Relaxed structures: P63/mmc InSe(0001) on R-3 CrGeTe3(0001)

3 cells of InSe(0001) on 1 of CrGeTe3(0001), with [01-10] along [2-1-10]; the film is strained by −1.4% and −1.4% in the plane and +1.0% along its normal. The learned potential PET-MAD placed the film on the substrate, for up to three pairs of terminations. DFT then relaxed up to 6 Å on each side of the interface, with the rest of the substrate held and the rest of the film rigid, and the same atoms of each slab alone.

The interface (8 Cr, 8 Ge, 18 In, 18 Se and 24 Te atoms), relaxed in r2SCAN+rVV10:
76
Lattice="6.8752 0 0 3.4376 5.9541 0 0 0 64" pbc="T T F"
Te 2.152 0.202 7.007
Te 5.625 1.763 7.007
Te 2.536 3.99 7.007
Ge 6.875 3.969 7.542
Cr 3.438 1.985 8.711
Cr 0 0 8.755
Ge 6.875 3.969 9.924
Te 4.688 0.222 10.459
Te 1.286 1.783 10.459
Te 4.339 3.949 10.459
Te 5.974 2.005 13.938
Te 9.027 4.171 13.938
Te 5.625 5.732 13.938
Ge 3.438 1.985 14.472
Cr 0 0 15.642
Cr 6.875 3.969 15.686
Ge 3.438 1.985 16.855
Te 7.777 1.964 17.39
Te 4.688 4.191 17.39
Te 8.161 5.753 17.39
Te 2.536 0.02 20.869
Te 5.59 2.186 20.869
Te 2.187 3.748 20.869
Ge 0 0 21.403
Cr 3.438 1.985 22.616
Cr 6.875 3.969 22.573
Ge 0 0 23.786
Te 8.126 2.207 24.321
Te 4.723 3.768 24.321
Te 7.777 5.934 24.321
Te 2.159 0.202 27.796
Te 5.621 1.767 27.796
Te 2.534 3.984 27.795
Ge 6.875 3.969 28.329
Cr 0 -0.001 29.531
Cr 3.438 1.985 29.508
Ge 6.875 3.97 30.709
Te 4.697 0.216 31.242
Te 1.276 1.78 31.243
Te 4.341 3.959 31.243
Se 3.443 1.983 34.546
Se 6.881 3.968 34.536
Se 3.443 5.952 34.544
In 5.735 1.981 35.839
In 2.299 3.968 35.839
In 5.734 5.953 35.839
In 5.732 1.985 38.621
In 2.293 3.969 38.621
In 5.732 5.953 38.621
Se 0.003 0 39.917
Se 3.44 1.984 39.917
Se 6.878 3.969 39.917
Se 2.296 0.001 43.067
Se 5.734 1.985 43.067
Se 2.296 3.97 43.067
In 0.004 0.001 44.367
In 3.442 1.985 44.367
In 6.88 3.97 44.367
In 0.002 0.003 47.157
In 3.439 1.988 47.157
In 6.877 3.973 47.157
Se 2.294 0.003 48.455
Se 5.731 1.988 48.455
Se 2.294 3.973 48.455
Se 6.877 0.004 51.607
Se 3.439 1.989 51.607
Se 6.877 3.974 51.607
In 2.294 0.004 52.904
In 5.731 1.989 52.904
In 2.294 3.974 52.904
In 2.303 0 55.695
In 5.74 1.985 55.695
In 2.303 3.969 55.695
Se 3.449 1.983 56.995
Se 6.887 3.968 56.995
Se 3.449 5.953 56.995

The strained slab of P63/mmc InSe(0001) alone (18 In and 18 Se atoms), relaxed in r2SCAN+rVV10:
36
Lattice="6.8752 0 0 3.4376 5.9541 0 0 0 35.84" pbc="T T F"
Se 3.45 1.979 6.688
Se 6.888 3.964 6.688
Se 3.45 5.949 6.688
In 5.741 1.98 7.989
In 2.303 3.964 7.989
In 5.741 5.949 7.989
In 2.295 0 10.778
In 5.732 1.984 10.778
In 2.295 3.969 10.778
Se 0.002 0 12.073
Se 3.44 1.985 12.073
Se 6.877 3.97 12.073
Se 2.296 0.002 15.224
Se 5.733 1.986 15.224
Se 2.296 3.971 15.224
In 0.004 0.001 16.524
In 3.441 1.986 16.524
In 6.879 3.971 16.524
In 6.876 0.004 19.314
In 3.439 1.989 19.314
In 6.876 3.974 19.314
Se 2.293 0.004 20.612
Se 5.731 1.989 20.612
Se 9.168 3.974 20.612
Se 6.876 0.005 23.764
Se 3.439 1.99 23.764
Se 6.876 3.975 23.764
In 2.293 0.005 25.061
In 5.731 1.99 25.061
In 9.168 3.974 25.061
In 2.302 0.001 27.852
In 5.739 1.985 27.852
In 2.302 3.97 27.852
Se 3.449 1.984 29.152
Se 6.886 3.969 29.152
Se 3.449 5.953 29.152
